Relaxed structures: Ama2 Sr2SnS4(010) on P4mm BaTiO3(110)

1 cell of Sr2SnS4(010) on 3 of BaTiO3(110), with [001] along [1-11]; the film is strained by −1.4% and −5.0% in the plane and +2.9% along its normal. The learned potential PET-MAD placed the film on the substrate, for up to three pairs of terminations. DFT then relaxed up to 6 Å on each side of the interface, with the rest of the substrate held and the rest of the film rigid, and the same atoms of each slab alone.

The interface (21 Ba, 63 O, 32 S, 8 Sn, 16 Sr and 21 Ti atoms), relaxed in r2SCAN+rVV10:
161
Lattice="4.0379 5.6231 0 -8.0758 5.6231 0 0 0 56" pbc="T T F"
O -6.103 7.019 7.513
O -2.065 7.019 7.513
O 1.973 7.019 7.513
Ba -4.04 5.618 8.534
Ba -0.002 5.618 8.534
Ba -4.04 11.241 8.534
O -4.111 2.929 8.696
O -0.074 2.929 8.696
O -4.111 8.552 8.696
Ti -1.979 2.592 8.777
Ti -6.017 8.215 8.777
Ti -1.979 8.215 8.777
O -6.12 4.353 10.02
O -2.082 4.353 10.02
O 1.956 4.353 10.02
O -2.053 1.456 10.183
O -6.091 7.079 10.183
O -2.053 7.079 10.183
Ba 0.016 2.79 11.533
Ti -5.972 5.542 11.489
Ti -1.935 5.542 11.489
Ti 2.103 5.542 11.489
O -4.129 5.612 11.487
O -0.091 5.612 11.487
O 3.947 5.612 11.487
Ba -4.022 8.413 11.533
Ba 0.016 8.413 11.533
O -2.063 4.217 12.915
O 1.974 4.217 12.915
O -6.101 7.029 12.915
O -2.063 7.029 12.915
O 1.974 7.029 12.915
O -2.063 9.841 12.915
Ti -1.951 2.812 14.321
O -0.085 2.812 14.321
Ba -8.063 5.623 14.321
Ba -4.025 5.623 14.321
Ba 0.013 5.623 14.321
Ti -5.989 8.435 14.321
O -4.123 8.435 14.321
Ti -1.951 8.435 14.321
O -0.085 8.435 14.321
O -2.063 4.217 15.727
O 1.974 4.217 15.727
O -6.101 7.029 15.727
O -2.063 7.029 15.727
O 1.974 7.029 15.727
O -2.063 9.841 15.727
Ba -4.025 2.812 17.133
Ba 0.013 2.812 17.133
Ti -5.989 5.623 17.133
O -4.123 5.623 17.133
Ti -1.951 5.623 17.133
O -0.085 5.623 17.133
Ti 2.087 5.623 17.133
O 3.953 5.623 17.133
Ba -4.025 8.435 17.133
O -2.063 4.217 18.538
O 1.974 4.217 18.538
O -6.101 7.029 18.538
O -2.063 7.029 18.538
O 1.974 7.029 18.538
O -2.063 9.841 18.538
Ti -1.951 2.812 19.944
O -0.085 2.812 19.944
Ba -8.063 5.623 19.944
Ba -4.025 5.623 19.944
Ba 0.013 5.623 19.944
Ti -5.989 8.435 19.944
O -4.123 8.435 19.944
Ti -1.951 8.435 19.944
O -0.085 8.435 19.944
O -2.058 1.474 21.316
O 1.98 4.211 21.331
O -2.081 7.086 21.331
O -2.065 4.267 21.355
O -6.112 7.028 21.382
O -2.068 9.842 21.417
Ba -3.96 2.81 22.688
Ba 0.005 2.837 22.733
Ti -6.055 5.622 22.718
O 3.97 5.577 22.741
O -0.044 5.667 22.701
Ti 2.07 5.535 22.812
Ti -1.862 5.572 22.784
O -4.217 5.655 22.817
Ba -4.061 8.424 22.792
O -1.864 1.461 24.146
O -2.112 4.329 24.14
O 1.966 4.288 24.097
O -2.073 7.062 24.111
O -6.279 7.007 24.204
O -6.127 4.275 24.414
Ti -1.688 8.312 25.372
Ti -1.888 2.689 25.487
Ba -4.004 5.689 25.517
Ti 1.761 2.574 25.617
O -3.913 2.851 25.55
O -0.078 3.263 25.651
Ba 3.896 5.431 25.656
O -4.504 8.492 25.774
O -1.804 1.634 26.911
O -2.148 7.583 26.903
O -6.473 7.043 26.992
Ba -0.024 6 27.315
Sr -4.187 7.809 28.238
S -2.971 5.117 28.453
S 2.406 4.577 28.568
Sr -0.283 1.581 28.925
Sn -4.07 3.841 30.143
S 0.841 7.234 30.132
S -2.41 9.264 30.176
S -5.75 7.056 30.63
S -0.539 3.846 30.803
Sn 1.828 3.751 30.84
Sr -1.762 6.54 31.218
S -3.554 4.724 32.318
S 2.834 5.051 32.518
Sr -6.34 5.026 33.033
Sr -2.122 2.273 33.089
S -1.093 7.929 33.771
S 0.581 1.874 33.906
Sr 2.066 3.845 35.165
S -1.242 4.382 35.515
S -4.447 6.61 35.512
Sn -2.061 6.618 35.492
Sn -0.044 0.995 36.079
S 1.608 6.607 36.058
S -3.26 10.006 36.055
Sr -3.994 3.845 36.401
S -1.437 7.498 37.666
S 0.927 2.307 37.798
Sr -0.151 5.042 38.438
Sr -4.191 7.854 38.445
S -3.112 5.118 39.085
S 2.6 4.686 39.219
Sr 0.048 1.033 40.479
Sn -4.08 3.806 40.806
S 0.776 7.193 40.828
S -2.429 9.421 40.826
S -0.411 3.795 41.372
Sn 1.975 3.806 41.392
S -5.279 7.195 41.368
Sr -1.975 6.657 41.715
S -3.456 4.686 42.98
S 2.946 5.118 43.111
Sr -6.205 5.15 43.708
Sr -2.21 2.212 43.762
S 0.545 2.023 44.501
S -1.128 7.923 44.468
Sr 2.394 3.715 45.766
S -4.549 6.58 45.858
S -1.519 4.334 46.206
Sn -2.23 6.623 46.159
Sn 0.117 1.174 46.735
S 1.738 6.565 46.718
S -3.136 10.171 46.676
Sr -4.337 3.82 46.947
S 1.179 2.518 48.363
S -1.711 7.369 48.411
Sr 0.017 5.111 48.496

The strained slab of Ama2 Sr2SnS4(010) alone (32 S, 8 Sn and 16 Sr atoms), relaxed in r2SCAN+rVV10:
56
Lattice="4.0379 5.6231 0 -8.0758 5.6231 0 0 0 33.6" pbc="T T F"
Sr -4.028 7.912 6.746
S 2.319 4.548 6.827
S -2.863 5.317 6.878
Sr -0.308 1.007 8.283
Sn -3.926 3.976 8.506
S -2.307 9.365 8.523
S 0.895 7.349 8.563
S -5.565 7.139 9.034
Sn 1.802 3.805 9.082
S -0.516 3.76 9.386
Sr -1.651 6.518 9.475
S -3.5 4.825 10.74
S 2.907 5.105 10.769
Sr -2.168 2.33 11.531
Sr -6.255 5.013 11.473
S -1.095 7.92 12.129
S 0.58 1.865 12.264
Sr 2.065 3.836 13.523
S -1.244 4.373 13.873
S -4.449 6.601 13.87
Sn -2.062 6.609 13.85
Sn -0.045 0.986 14.437
S 1.607 6.598 14.416
S -3.261 9.997 14.413
Sr -3.995 3.836 14.759
S -1.438 7.488 16.024
S 0.925 2.297 16.156
Sr -0.152 5.033 16.796
Sr -4.192 7.845 16.803
S -3.114 5.109 17.443
S 2.599 4.676 17.577
Sr 0.046 1.024 18.837
Sn -4.081 3.797 19.164
S 0.775 7.184 19.187
S -2.43 9.412 19.184
S -0.412 3.786 19.73
S -5.28 7.186 19.727
Sn 1.974 3.797 19.751
Sr -1.976 6.648 20.073
S -3.457 4.677 21.338
S 2.944 5.109 21.47
Sr -2.211 2.203 22.12
Sr -6.206 5.14 22.066
S -1.129 7.914 22.826
S 0.544 2.014 22.859
Sr 2.393 3.706 24.124
S -4.55 6.57 24.216
Sn -2.231 6.614 24.517
S -1.521 4.325 24.564
S -3.137 10.162 25.034
Sn 0.116 1.165 25.093
S 1.737 6.555 25.076
Sr -4.338 3.811 25.305
S 1.178 2.509 26.721
S -1.712 7.359 26.77
Sr 0.016 5.102 26.854
